Relaxed structures from a DFT study of Rh on Hf's site in HfO2 (P21/c)

They can include metastable forms and reference structures, such as a clean host or a free molecule. Learned potentials proposed many of the starting structures, and made any amorphous part.

A periodic cell (Hf47O96Rh, charge -2, net moment 1 μB), relaxed in HSE06:
144
Lattice="-4.2489 10.3633 -5.2169 4.2489 10.3633 5.2169 11.0918 -5.1816 -5.2374" pbc="T T T"
Hf 7.759 5.399 -8.938
O 6.11 6.53 -7.952
O 6.651 3.848 -7.753
O 6.651 9.033 -7.73
O 8.473 0.843 -7.045
O 3.357 6.04 -7.023
O 8.382 6.034 -7.037
O 8.475 11.238 -7.037
Hf 5.1 4.975 -6.763
Hf 5.088 10.154 -6.764
Hf 7.369 2.408 -6.325
Hf 7.311 7.546 -6.319
Hf 2.186 7.556 -6.314
O -1.125 8.522 -6.156
O 9.073 3.43 -6.082
O 9.024 -1.731 -6.037
O 3.917 3.461 -6.034
O 3.912 8.642 -6.045
O 9.032 8.633 -6.037
O 10.854 1.231 -5.352
O 10.838 11.624 -5.354
O 10.854 -3.93 -5.344
O 5.742 1.264 -5.343
O 0.634 6.418 -5.334
O 5.726 6.442 -5.335
O 0.612 11.61 -5.338
O 5.728 11.623 -5.348
O 10.92 6.509 -5.204
O 6.226 3.936 -5.125
O 1.113 9.102 -5.129
O 6.209 9.122 -5.114
O 8.056 1.73 -4.44
O 2.929 6.915 -4.424
O 8.025 6.931 -4.401
O -2.201 12.138 -4.4
O 2.922 12.073 -4.424
O 8.036 12.09 -4.427
Hf 9.786 2.865 -4.194
Hf -0.453 7.974 -4.152
Hf 9.765 13.169 -4.158
Hf 9.766 -2.378 -4.144
Hf 4.664 2.811 -4.149
Hf 9.79 7.949 -4.149
Hf 4.648 7.999 -4.145
Hf -0.463 13.181 -4.125
Hf 4.637 13.154 -4.139
O -1.69 9.471 -3.794
Hf 6.879 0.234 -3.722
Hf 11.986 0.229 -3.72
Hf 1.758 5.407 -3.687
Hf 6.875 5.405 -3.708
Hf 11.971 5.383 -3.719
Hf 1.712 10.568 -3.669
Hf 6.885 10.574 -3.704
Hf 11.984 10.575 -3.721
Hf 6.864 15.756 -3.692
O 8.594 -0.862 -3.436
O 3.484 4.327 -3.431
O 8.584 4.327 -3.419
O 3.478 9.503 -3.425
O 8.603 9.514 -3.428
O 3.48 14.675 -3.425
O 8.58 14.669 -3.423
O 5.307 1.335 -2.731
O 10.425 1.351 -2.748
O 0.174 6.508 -2.722
O 5.301 6.526 -2.731
O 10.395 6.509 -2.678
O 5.313 11.697 -2.731
O 10.425 11.697 -2.748
O 0.194 11.753 -2.732
O 5.299 16.881 -2.721
O 5.798 -1.335 -2.519
O 0.68 3.849 -2.493
O 5.781 3.848 -2.508
O 10.872 3.871 -2.458
O 0.701 9.019 -2.528
O 5.79 9.03 -2.504
O 10.908 9.014 -2.516
O 0.673 14.221 -2.492
O 5.778 14.205 -2.493
O 2.496 0.843 -1.785
O 7.615 0.874 -1.826
O 7.594 6.043 -1.8
O 2.495 6.068 -1.815
O 12.736 6.058 -1.82
Rh -0.984 10.175 -1.829
O 2.509 11.236 -1.819
O 7.617 11.23 -1.803
O 2.481 16.371 -1.807
Hf 4.219 -0.233 -1.531
Hf -0.891 4.961 -1.523
Hf 4.205 4.982 -1.537
Hf 9.323 4.967 -1.516
Hf 4.213 10.148 -1.535
Hf 9.349 10.155 -1.545
Hf -0.894 15.325 -1.517
Hf 4.205 15.311 -1.519
Hf 1.329 2.377 -1.081
Hf 6.429 2.366 -1.088
Hf 11.538 2.38 -1.106
Hf 11.551 7.546 -1.095
Hf 1.277 7.611 -1.073
Hf 6.442 7.562 -1.09
Hf 1.289 12.69 -1.058
Hf 6.447 12.742 -1.088
Hf 1.337 17.916 -1.1
O 3.049 3.461 -0.824
O 8.144 3.452 -0.807
O 13.245 3.47 -0.82
O 3.058 8.638 -0.812
O 8.172 8.633 -0.823
O 3.04 13.81 -0.802
O 4.887 6.433 -0.121
O 9.978 6.436 -0.099
O 4.894 11.612 -0.122
O 0.241 3.918 0.114
O 5.352 3.924 0.106
O 10.448 3.923 0.124
O 5.364 9.107 0.106
O 10.474 9.112 0.094
O 0.247 14.311 0.11
O 5.36 14.283 0.111
O 0.207 19.457 0.081
O 0.397 8.968 0.295
O 2.117 6.853 0.789
O 7.179 6.917 0.814
O 12.285 6.902 0.798
O 2.149 12.022 0.793
O 7.181 12.105 0.814
O 2.076 17.232 0.776
Hf 3.782 7.986 1.075
Hf 8.905 7.993 1.078
Hf 3.789 13.162 1.078
Hf 6.004 5.389 1.522
Hf 6.011 10.577 1.518
O 2.613 4.317 1.812
O 2.642 9.487 1.822
O 7.752 9.533 1.761
O 2.611 14.656 1.806
O 4.446 6.524 2.494
O 4.458 11.701 2.501
O 4.949 9.031 2.713
Hf 3.356 10.14 3.69

A periodic cell (Hf47O96Rh, charge -1), relaxed in HSE06:
144
Lattice="-4.2489 10.3633 -5.2169 4.2489 10.3633 5.2169 11.0918 -5.1816 -5.2374" pbc="T T T"
Rh 7.824 5.287 -8.671
O 6.171 6.488 -7.978
O 6.701 3.836 -7.714
O 6.652 9.027 -7.734
O 8.493 0.892 -7.056
O 3.372 6.057 -7.036
O 8.517 6.077 -7.009
O 8.481 11.243 -7.041
Hf 5.108 4.983 -6.774
Hf 5.08 10.144 -6.763
Hf 7.316 2.367 -6.312
Hf 2.193 7.554 -6.31
Hf 7.296 7.566 -6.344
O 8.962 -1.654 -6.022
O 3.916 3.474 -6.03
O 9.024 3.471 -6.023
O -1.186 8.628 -6.034
O 3.907 8.642 -6.023
O 9.016 8.654 -6.036
O 10.678 -3.75 -5.546
O 10.849 1.27 -5.352
O 5.737 6.45 -5.352
O 10.854 11.645 -5.35
O 5.745 1.257 -5.343
O 0.629 6.429 -5.34
O 10.855 6.444 -5.35
O 0.619 11.609 -5.331
O 5.742 11.629 -5.348
O 6.22 3.933 -5.113
O 1.118 9.101 -5.111
O 6.219 9.114 -5.124
O 8.055 1.713 -4.424
O 2.936 6.891 -4.416
O 8.042 6.904 -4.441
O -2.251 12.01 -4.385
O 2.937 12.079 -4.424
O 8.066 12.096 -4.435
Hf 9.8 -2.419 -4.171
Hf 9.758 7.993 -4.153
Hf 9.808 13.229 -4.164
Hf 4.657 2.807 -4.147
Hf 9.768 2.809 -4.145
Hf -0.455 7.981 -4.141
Hf 4.655 7.989 -4.141
Hf -0.547 13.115 -4.122
Hf 4.649 13.175 -4.146
Hf 6.883 0.202 -3.7
Hf 11.978 0.219 -3.715
Hf 1.758 5.385 -3.692
Hf 6.871 5.404 -3.708
Hf 11.985 5.406 -3.71
Hf 1.757 10.576 -3.702
Hf 6.883 10.598 -3.722
Hf 11.984 10.594 -3.713
Hf 6.875 15.766 -3.705
O 8.589 -0.884 -3.415
O 3.467 4.287 -3.397
O 8.582 4.309 -3.422
O -1.565 9.477 -3.4
O 3.48 9.494 -3.422
O 8.586 9.495 -3.427
O 3.463 14.672 -3.418
O 8.587 14.669 -3.411
O 5.308 1.333 -2.73
O 10.419 1.335 -2.738
O 0.201 6.51 -2.725
O 5.299 6.51 -2.731
O 10.397 6.523 -2.745
O 0.2 11.686 -2.715
O 5.312 11.702 -2.745
O 10.419 11.714 -2.737
O 5.304 16.878 -2.732
O 5.787 -1.339 -2.503
O 0.658 3.829 -2.494
O 5.782 3.846 -2.498
O 10.893 3.849 -2.514
O 0.706 9.02 -2.492
O 5.788 9.027 -2.511
O 10.891 9.039 -2.514
O 0.656 14.205 -2.491
O 5.777 14.216 -2.507
O 2.507 0.865 -1.83
O 7.613 0.871 -1.811
O 2.5 6.035 -1.8
O 7.613 6.056 -1.823
O 12.693 6.056 -1.837
O 2.509 11.24 -1.813
O 7.616 11.241 -1.827
O 2.486 16.424 -1.811
Hf 4.215 -0.217 -1.53
Hf 4.206 4.934 -1.506
Hf -0.895 4.956 -1.517
Hf 9.331 4.97 -1.539
Hf -0.865 10.129 -1.52
Hf 4.224 10.149 -1.538
Hf 9.329 10.153 -1.539
Hf -0.893 15.339 -1.52
Hf 4.204 15.337 -1.534
Hf 1.291 2.315 -1.059
Hf 6.428 2.375 -1.085
Hf 11.568 2.383 -1.094
Hf 1.335 7.548 -1.087
Hf 6.43 7.55 -1.096
Hf 11.549 7.569 -1.098
Hf 1.326 12.742 -1.089
Hf 6.449 12.749 -1.104
Hf 1.319 17.96 -1.079
O 3.013 3.441 -0.77
O 8.148 3.469 -0.811
O 13.267 3.488 -0.819
O 3.051 8.641 -0.81
O 8.146 8.646 -0.818
O 3.042 13.83 -0.807
O 4.866 6.427 -0.118
O 9.975 6.44 -0.128
O 4.884 11.624 -0.145
O 5.329 3.905 0.117
O 10.463 3.932 0.101
O 0.236 3.954 0.115
O 0.248 9.107 0.113
O 5.353 9.104 0.1
O 10.446 9.11 0.102
O 0.235 14.302 0.115
O 5.356 14.287 0.107
O 0.231 19.561 0.111
O 2.07 6.902 0.804
O 7.174 6.892 0.79
O 12.28 6.908 0.786
O 2.07 12.088 0.798
O 7.197 12.077 0.775
O 2.068 17.274 0.798
Hf 3.781 8 1.09
Hf 8.892 7.983 1.071
Hf 3.792 13.171 1.082
Hf 5.983 5.387 1.52
Hf 6.016 10.579 1.499
O 2.598 4.308 1.818
O 2.605 9.498 1.802
O 7.729 9.486 1.795
O 2.606 14.674 1.803
O 4.462 11.675 2.435
O 4.43 6.521 2.494
O 4.922 9.033 2.709
Hf 3.363 10.19 3.709

A periodic cell (Hf47O96Rh, charge +1, net moment 2 μB), relaxed in HSE06:
144
Lattice="-4.2489 10.3633 -5.2169 4.2489 10.3633 5.2169 11.0918 -5.1816 -5.2374" pbc="T T T"
Hf 7.737 5.397 -8.927
O 6.174 6.523 -7.941
O 6.643 3.851 -7.73
O 6.655 9.048 -7.699
O 3.353 6.072 -7.061
O 8.496 11.253 -7.056
O 8.485 0.88 -7.044
O 8.485 6.063 -7.044
Hf 5.062 4.966 -6.776
Hf 5.112 10.187 -6.754
Hf 2.104 7.518 -6.369
Hf 7.307 2.385 -6.322
Hf 7.306 7.57 -6.313
O 9.02 -1.709 -6.021
O 3.895 3.494 -6.013
O 9.022 3.469 -6.032
O -1.178 8.633 -6.023
O 3.905 8.593 -6.044
O 9 8.669 -6.03
O 10.859 6.438 -5.371
O 10.862 11.615 -5.354
O 10.855 -3.925 -5.337
O 5.745 1.283 -5.341
O 10.852 1.262 -5.342
O 0.639 6.418 -5.332
O 5.626 6.5 -5.344
O 0.633 11.607 -5.326
O 5.757 11.599 -5.333
O 6.212 3.983 -5.13
O 1.142 9.083 -5.112
O 6.144 9.045 -5.045
O 2.949 6.851 -4.486
O 8.041 6.893 -4.461
O 2.977 12.001 -4.455
O 8.051 1.722 -4.425
Rh 4.526 7.903 -4.385
O -2.169 12.082 -4.416
O 8.055 12.072 -4.434
Hf 9.771 7.992 -4.156
Hf 9.758 -2.376 -4.141
Hf 4.66 2.825 -4.146
Hf 9.757 2.822 -4.142
Hf -0.465 7.981 -4.127
Hf -0.462 13.185 -4.136
Hf 4.661 13.16 -4.141
Hf 9.763 13.158 -4.147
Hf 6.88 0.221 -3.709
Hf 11.991 0.224 -3.712
Hf 1.735 5.35 -3.674
Hf 11.985 5.39 -3.711
Hf 6.843 5.452 -3.697
Hf 1.729 10.58 -3.725
Hf 6.862 10.55 -3.664
Hf 11.99 10.57 -3.718
Hf 6.865 15.755 -3.725
O 3.635 9.249 -3.5
O 8.582 -0.888 -3.391
O 3.47 4.317 -3.414
O 8.566 4.325 -3.425
O -1.631 9.489 -3.41
O 8.599 9.485 -3.417
O 3.465 14.643 -3.419
O 8.577 14.665 -3.42
O 5.288 6.682 -2.806
O 10.41 1.331 -2.725
O 5.323 1.352 -2.725
O 0.187 6.515 -2.722
O 10.414 6.516 -2.749
O 0.22 11.678 -2.75
O 5.297 11.71 -2.722
O 10.439 11.697 -2.742
O 5.281 16.867 -2.743
O 5.786 -1.341 -2.511
O 10.887 3.849 -2.512
O 0.679 3.857 -2.488
O 5.775 3.888 -2.507
O 0.695 9.03 -2.512
O 10.911 9.029 -2.521
O 0.671 14.192 -2.502
O 5.787 14.215 -2.505
O 5.935 9.216 -2.302
O 2.554 11.183 -1.901
O 7.617 0.849 -1.807
O 2.514 0.881 -1.797
O 2.499 6.067 -1.834
O 7.58 6.065 -1.822
O 12.739 6.072 -1.843
O 7.675 11.302 -1.832
O 2.505 16.405 -1.815
Hf 4.22 -0.213 -1.535
Hf -0.902 4.974 -1.509
Hf 4.211 4.991 -1.536
Hf 9.312 4.971 -1.549
Hf -0.899 10.144 -1.522
Hf 4.302 10.138 -1.471
Hf 9.349 10.162 -1.541
Hf -0.883 15.327 -1.526
Hf 4.203 15.3 -1.536
Hf 1.327 2.381 -1.07
Hf 6.44 2.382 -1.099
Hf 11.568 2.376 -1.087
Hf 1.335 7.565 -1.086
Hf 6.437 7.612 -1.112
Hf 11.555 7.56 -1.107
Hf 1.35 12.701 -1.114
Hf 6.455 12.743 -1.094
Hf 1.334 17.918 -1.087
O 3.045 3.489 -0.8
O 8.151 3.455 -0.814
O 13.266 3.478 -0.806
O 3.058 8.655 -0.817
O 8.187 8.652 -0.805
O 3.047 13.794 -0.814
O 4.882 6.44 -0.144
O 9.987 6.44 -0.135
O 4.896 11.603 -0.105
O 0.238 3.924 0.128
O 5.364 3.913 0.105
O 10.456 3.919 0.097
O 0.24 9.107 0.11
O 10.485 9.122 0.099
O 0.249 14.271 0.102
O 5.338 14.27 0.116
O 0.247 19.465 0.122
O 5.341 9.097 0.176
O 2.079 6.892 0.783
O 7.186 6.909 0.792
O 12.301 6.89 0.776
O 2.093 12.037 0.758
O 7.195 12.091 0.801
O 2.083 17.255 0.797
Hf 3.785 7.985 1.096
Hf 8.896 7.995 1.056
Hf 3.778 13.157 1.089
Hf 6.018 5.405 1.5
Hf 6.018 10.588 1.541
O 2.61 4.31 1.81
O 2.604 9.475 1.822
O 7.735 9.504 1.805
O 2.613 14.657 1.812
O 4.453 6.511 2.485
O 4.448 11.707 2.506
O 4.922 9.034 2.746
Hf 3.357 10.148 3.704

A periodic cell (Hf47O96Rh, net moment 1 μB), relaxed in HSE06:
144
Lattice="-4.2489 10.3633 -5.2169 4.2489 10.3633 5.2169 11.0918 -5.1816 -5.2374" pbc="T T T"
Hf 7.739 5.397 -8.941
O 6.177 6.514 -7.978
O 6.651 3.843 -7.736
O 6.645 9.037 -7.732
O 8.493 6.067 -7.064
O 8.481 0.891 -7.046
O 3.368 6.046 -7.038
O 8.483 11.249 -7.048
Hf 5.087 4.963 -6.759
Hf 5.078 10.141 -6.745
Hf 7.311 2.393 -6.314
Hf 2.199 7.549 -6.298
Hf 7.313 7.562 -6.335
O 9.014 -1.706 -6.032
O 3.903 3.462 -6.031
O 9.008 3.497 -6.004
O 3.905 8.641 -6.031
O -1.209 8.653 -6.016
O 9.022 8.659 -6.031
O 10.855 -3.92 -5.36
O 5.751 1.271 -5.351
O 5.757 6.458 -5.397
O 10.855 11.623 -5.362
O 10.849 1.271 -5.339
O 0.61 6.427 -5.337
O 10.854 6.438 -5.35
O 0.63 11.625 -5.337
O 5.73 11.623 -5.343
O 6.205 3.947 -5.117
O 1.103 9.106 -5.106
O 6.219 9.108 -5.119
O 8.046 1.741 -4.421
O 2.908 6.896 -4.431
O 8.054 6.901 -4.448
O -2.171 12.074 -4.428
O 2.938 12.079 -4.425
O 8.042 12.067 -4.434
Hf 9.767 -2.372 -4.153
Hf 9.765 7.987 -4.152
Hf 9.758 13.165 -4.162
Hf 4.651 2.816 -4.138
Hf 9.748 2.843 -4.119
Hf 4.662 7.947 -4.128
Hf -0.459 7.985 -4.133
Hf -0.466 13.176 -4.146
Hf 4.655 13.159 -4.137
Hf 6.881 0.232 -3.706
Hf 11.981 0.226 -3.711
Hf 1.752 5.387 -3.694
Hf 6.828 5.449 -3.706
Hf 11.984 5.395 -3.704
Hf 6.872 10.547 -3.702
Hf 1.776 10.576 -3.689
Hf 11.992 10.575 -3.72
Hf 6.879 15.755 -3.706
O 8.588 -0.866 -3.426
O 3.426 4.254 -3.401
O 8.55 4.344 -3.367
O -1.643 9.476 -3.401
O 3.49 9.476 -3.416
O 8.598 9.486 -3.411
O 3.471 14.659 -3.407
O 8.588 14.667 -3.429
O 5.158 6.36 -2.904
O 5.305 1.323 -2.736
O 10.418 1.351 -2.734
O 0.184 6.516 -2.718
O 10.412 6.526 -2.73
O 0.202 11.694 -2.726
O 5.316 11.666 -2.731
O 10.412 11.692 -2.743
O 5.311 16.874 -2.727
O 5.803 -1.334 -2.501
O 0.656 3.847 -2.494
O 5.786 3.827 -2.507
O 10.869 3.873 -2.491
O 5.793 8.913 -2.491
O 0.674 9.027 -2.489
O 10.907 9.036 -2.51
O 0.678 14.209 -2.506
O 5.782 14.196 -2.503
O 2.517 0.877 -1.818
O 7.619 0.885 -1.821
O 2.494 6.057 -1.813
O 12.736 6.062 -1.828
O 7.526 6.174 -1.779
O 2.526 11.227 -1.815
O 7.622 11.231 -1.823
O 2.517 16.432 -1.841
Hf 4.246 5.006 -1.562
Hf 9.349 10.184 -1.556
Hf 4.229 -0.216 -1.522
Hf -0.895 4.976 -1.518
Hf 9.278 5.008 -1.512
Hf 4.26 10.093 -1.547
Hf -0.892 10.153 -1.525
Hf -0.894 15.328 -1.53
Hf 4.218 15.319 -1.527
Hf 1.34 2.388 -1.091
Hf 6.434 2.377 -1.097
Hf 11.541 2.381 -1.1
Hf 1.326 7.556 -1.08
Hf 11.56 7.56 -1.109
Hf 1.337 12.723 -1.095
Hf 6.439 12.725 -1.09
Hf 1.335 17.918 -1.097
Rh 6.548 7.644 -0.871
O 3.044 3.476 -0.802
O 8.134 3.491 -0.79
O 13.259 3.471 -0.817
O 3.046 8.656 -0.783
O 8.13 8.673 -0.776
O 3.039 13.827 -0.799
O 4.938 6.511 -0.169
O 9.986 6.463 -0.123
O 4.879 11.583 -0.113
O 0.238 3.932 0.114
O 5.344 3.948 0.1
O 10.449 3.94 0.103
O 0.236 9.107 0.131
O 5.44 9.081 0.097
O 10.445 9.121 0.092
O 0.244 14.289 0.11
O 5.35 14.27 0.108
O 0.238 19.469 0.103
O 2.094 6.886 0.794
O 7.248 6.856 0.776
O 12.292 6.905 0.785
O 2.069 12.076 0.8
O 7.202 12.058 0.78
O 2.074 17.255 0.786
Hf 3.8 7.982 1.069
Hf 8.958 7.996 1.11
Hf 3.784 13.16 1.086
Hf 6.008 5.378 1.502
Hf 6.03 10.582 1.526
O 2.601 4.302 1.813
O 2.611 9.484 1.809
O 7.733 9.465 1.813
O 2.607 14.668 1.811
O 4.449 6.503 2.465
O 4.453 11.694 2.491
O 4.923 9.023 2.707
Hf 3.36 10.147 3.689

A periodic cell (Hf47O96Rh, charge -1), relaxed in HSE06:
144
Lattice="-4.2489 10.3633 -5.2169 4.2489 10.3633 5.2169 11.0918 -5.1816 -5.2374" pbc="T T T"
Hf 7.738 5.397 -8.942
O 6.18 6.516 -7.98
O 6.653 3.852 -7.731
O 6.652 9.035 -7.734
O 8.491 6.06 -7.061
O 8.479 0.884 -7.04
O 3.369 6.049 -7.038
O 8.478 11.245 -7.042
Hf 5.09 4.967 -6.754
Hf 5.081 10.138 -6.745
Hf 7.303 2.39 -6.313
Hf 2.193 7.55 -6.308
Hf 7.314 7.561 -6.336
O 9.026 -1.717 -6.041
O 3.905 3.464 -6.033
O 9.013 3.485 -6.017
O -1.209 8.647 -6.022
O 3.904 8.64 -6.034
O 9.031 8.649 -6.042
O 10.861 -3.922 -5.362
O 10.854 6.436 -5.351
O 5.761 6.463 -5.401
O 10.851 11.622 -5.359
O 5.748 1.264 -5.346
O 10.847 1.266 -5.343
O 0.604 6.432 -5.343
O 0.627 11.622 -5.336
O 5.73 11.616 -5.342
O 6.206 3.945 -5.113
O 1.101 9.106 -5.11
O 6.222 9.104 -5.126
O 8.048 1.737 -4.421
O 2.899 6.9 -4.435
O 8.056 6.909 -4.449
O -2.173 12.082 -4.421
O 2.937 12.076 -4.423
O 8.035 12.078 -4.429
Hf 9.77 -2.373 -4.157
Hf 9.754 13.165 -4.156
Hf 4.653 2.819 -4.136
Hf 9.753 2.838 -4.124
Hf 4.662 7.948 -4.126
Hf -0.459 7.984 -4.137
Hf 9.766 7.99 -4.15
Hf -0.462 13.178 -4.146
Hf 4.655 13.162 -4.14
Hf 6.882 0.227 -3.707
Hf 11.983 0.229 -3.71
Hf 1.756 5.387 -3.696
Hf 11.985 5.391 -3.702
Hf 6.839 5.46 -3.678
Hf 6.867 10.541 -3.698
Hf 1.774 10.574 -3.69
Hf 11.986 10.579 -3.717
Hf 6.874 15.758 -3.709
O 8.598 -0.866 -3.428
O 3.418 4.248 -3.405
O 8.56 4.333 -3.39
O -1.64 9.482 -3.409
O 3.473 9.469 -3.417
O 8.612 9.508 -3.438
O 3.473 14.664 -3.418
O 8.591 14.672 -3.427
O 5.135 6.344 -2.928
O 5.305 1.323 -2.734
O 10.416 1.348 -2.734
O 0.181 6.515 -2.723
O 10.42 6.526 -2.734
O 0.198 11.693 -2.726
O 5.311 11.674 -2.732
O 10.424 11.708 -2.745
O 5.311 16.875 -2.732
O 5.796 -1.333 -2.506
O 0.656 3.845 -2.497
O 5.783 3.821 -2.505
O 10.878 3.868 -2.501
O 5.778 8.941 -2.509
O 0.671 9.024 -2.493
O 10.915 9.036 -2.516
O 0.673 14.206 -2.506
O 5.783 14.199 -2.504
O 2.514 0.879 -1.81
O 7.618 0.873 -1.817
O 2.485 6.05 -1.812
O 7.547 6.127 -1.788
O 12.739 6.06 -1.828
O 2.521 11.225 -1.814
O 7.616 11.225 -1.821
O 2.501 16.414 -1.824
Hf 4.255 5.014 -1.553
Hf 4.226 -0.216 -1.528
Hf -0.896 4.974 -1.522
Hf 9.251 5.023 -1.525
Hf 4.263 10.09 -1.546
Hf -0.892 10.15 -1.525
Hf 9.342 10.156 -1.544
Hf -0.893 15.329 -1.529
Hf 4.215 15.324 -1.535
Hf 1.344 2.391 -1.091
Hf 6.435 2.375 -1.097
Hf 11.535 2.387 -1.098
Hf 1.327 7.554 -1.082
Hf 11.555 7.56 -1.106
Hf 1.336 12.723 -1.096
Hf 6.44 12.725 -1.095
Hf 1.331 17.915 -1.096
O 3.048 3.477 -0.8
O 8.147 3.466 -0.801
O 13.261 3.468 -0.82
Rh 6.529 7.669 -0.837
O 3.042 8.65 -0.793
O 8.232 8.66 -0.804
O 3.04 13.824 -0.807
O 4.876 6.47 -0.144
O 9.998 6.452 -0.118
O 4.874 11.605 -0.121
O 0.243 3.934 0.113
O 5.358 3.93 0.101
O 10.453 3.932 0.107
O 0.236 9.108 0.123
O 5.406 9.12 0.118
O 10.504 9.118 0.104
O 0.245 14.29 0.108
O 5.347 14.279 0.104
O 0.236 19.468 0.108
O 2.078 6.9 0.8
O 7.223 6.879 0.825
O 12.305 6.898 0.783
O 2.067 12.081 0.8
O 7.198 12.065 0.778
O 2.07 17.262 0.793
Hf 3.812 7.976 1.06
Hf 8.933 8.008 1.076
Hf 3.784 13.163 1.079
Hf 6.002 5.391 1.49
Hf 6.022 10.588 1.52
O 2.605 4.311 1.808
O 2.616 9.487 1.805
O 7.73 9.484 1.811
O 2.609 14.676 1.804
O 4.444 6.507 2.479
O 4.451 11.697 2.488
O 4.925 9.022 2.715
Hf 3.36 10.144 3.685

A periodic cell (Hf47O96Rh, charge -1), relaxed in HSE06:
144
Lattice="-4.2489 10.3633 -5.2169 4.2489 10.3633 5.2169 11.0918 -5.1816 -5.2374" pbc="T T T"
Hf 7.707 5.415 -8.937
O 6.136 6.525 -7.965
O 6.642 3.859 -7.742
O 6.641 9.034 -7.732
O 8.493 0.873 -7.059
O 8.407 6.068 -7.057
O 3.362 6.051 -7.036
O 8.485 11.234 -7.044
Hf 5.085 4.968 -6.756
Hf 5.084 10.16 -6.766
Hf 7.389 2.43 -6.335
Hf 2.187 7.556 -6.316
Hf 7.297 7.564 -6.317
O 9.093 3.535 -6.073
O 9.021 -1.721 -6.044
O 3.905 3.466 -6.033
O -1.2 8.64 -6.017
O 9.023 8.634 -6.038
O 3.906 8.653 -6.041
O 10.843 -3.926 -5.353
O 10.855 1.228 -5.355
O 5.762 1.277 -5.358
O 10.86 6.347 -5.351
O 10.856 11.606 -5.356
O 0.623 6.431 -5.333
O 5.724 6.444 -5.346
O 0.622 11.611 -5.344
O 5.735 11.621 -5.347
O 6.223 3.936 -5.126
O 1.105 9.095 -5.105
O 6.213 9.115 -5.118
O 8.078 1.741 -4.47
O 2.935 6.902 -4.434
O 8.028 6.916 -4.423
O -2.182 12.073 -4.435
O 2.926 12.07 -4.428
O 8.049 12.078 -4.433
Hf 9.756 -2.367 -4.154
Hf 4.663 2.806 -4.155
Hf 9.8 2.867 -4.181
Hf 9.772 7.948 -4.161
Hf 9.765 13.166 -4.151
Hf -0.454 7.979 -4.114
Hf 4.649 7.991 -4.148
Hf -0.475 13.178 -4.146
Hf 4.642 13.159 -4.137
Hf 6.885 0.247 -3.734
Hf 11.986 0.225 -3.723
Hf 1.762 5.401 -3.694
Hf 6.876 5.399 -3.711
Hf 11.976 5.354 -3.733
Hf 1.734 10.562 -3.683
Hf 6.886 10.571 -3.706
Hf 11.984 10.569 -3.72
Hf 6.866 15.759 -3.702
O 8.591 -0.854 -3.44
O 3.478 4.31 -3.429
O 8.584 4.317 -3.41
O -1.675 9.468 -3.448
O 3.469 9.488 -3.421
O 8.604 9.484 -3.429
O 3.474 14.667 -3.413
O 8.582 14.668 -3.427
O 5.309 1.335 -2.743
O 10.433 1.353 -2.746
O 0.19 6.518 -2.723
O 5.304 6.521 -2.737
O 10.417 6.512 -2.732
O 0.141 11.709 -2.743
O 5.314 11.692 -2.733
O 10.435 11.703 -2.75
O 5.303 16.881 -2.729
O 5.792 -1.328 -2.51
O 0.672 3.847 -2.502
O 5.783 3.848 -2.511
O 10.878 3.87 -2.458
O 5.787 9.03 -2.508
O 10.91 9.023 -2.517
O 0.671 9.057 -2.479
O 0.672 14.194 -2.503
O 5.779 14.206 -2.496
O 2.509 0.872 -1.819
O 7.624 0.894 -1.843
O 12.734 6.046 -1.825
O 2.502 6.065 -1.825
O 7.61 6.059 -1.819
Rh -0.982 10.258 -1.786
O 2.504 11.239 -1.829
O 7.628 11.236 -1.823
O 2.505 16.413 -1.813
Hf 4.22 -0.222 -1.532
Hf -0.887 4.963 -1.525
Hf 4.207 4.98 -1.54
Hf 9.324 4.966 -1.522
Hf 4.216 10.142 -1.535
Hf 9.356 10.158 -1.543
Hf -0.893 15.314 -1.528
Hf 4.208 15.31 -1.519
Hf 1.323 2.372 -1.095
Hf 6.434 2.375 -1.094
Hf 11.548 2.374 -1.105
Hf 11.558 7.544 -1.114
Hf 1.291 7.6 -1.069
Hf 6.448 7.562 -1.095
Hf 1.282 12.679 -1.077
Hf 6.442 12.733 -1.095
Hf 1.333 17.915 -1.087
O 3.035 3.468 -0.816
O 8.143 3.468 -0.798
O 13.269 3.456 -0.821
O 3.06 8.637 -0.809
O 8.166 8.653 -0.813
O 3.025 13.812 -0.805
O 4.893 6.435 -0.125
O 9.987 6.441 -0.123
O 4.876 11.612 -0.124
O 0.242 3.912 0.112
O 5.346 3.924 0.103
O 10.455 3.921 0.122
O 5.365 9.105 0.105
O 10.474 9.118 0.095
O 0.237 14.263 0.11
O 5.349 14.279 0.108
O 0.236 19.464 0.109
O 0.413 8.932 0.306
O 2.129 6.835 0.782
O 7.194 6.899 0.794
O 12.289 6.904 0.786
O 2.073 12.057 0.796
O 7.192 12.076 0.787
O 2.075 17.254 0.796
Hf 3.791 7.976 1.075
Hf 8.91 7.994 1.072
Hf 3.772 13.162 1.07
Hf 6.01 5.391 1.516
Hf 6.008 10.575 1.515
O 2.598 4.289 1.816
O 2.647 9.489 1.813
O 7.727 9.489 1.8
O 2.61 14.665 1.801
O 4.449 6.505 2.491
O 4.447 11.695 2.49
O 4.943 9.022 2.722
Hf 3.354 10.139 3.686
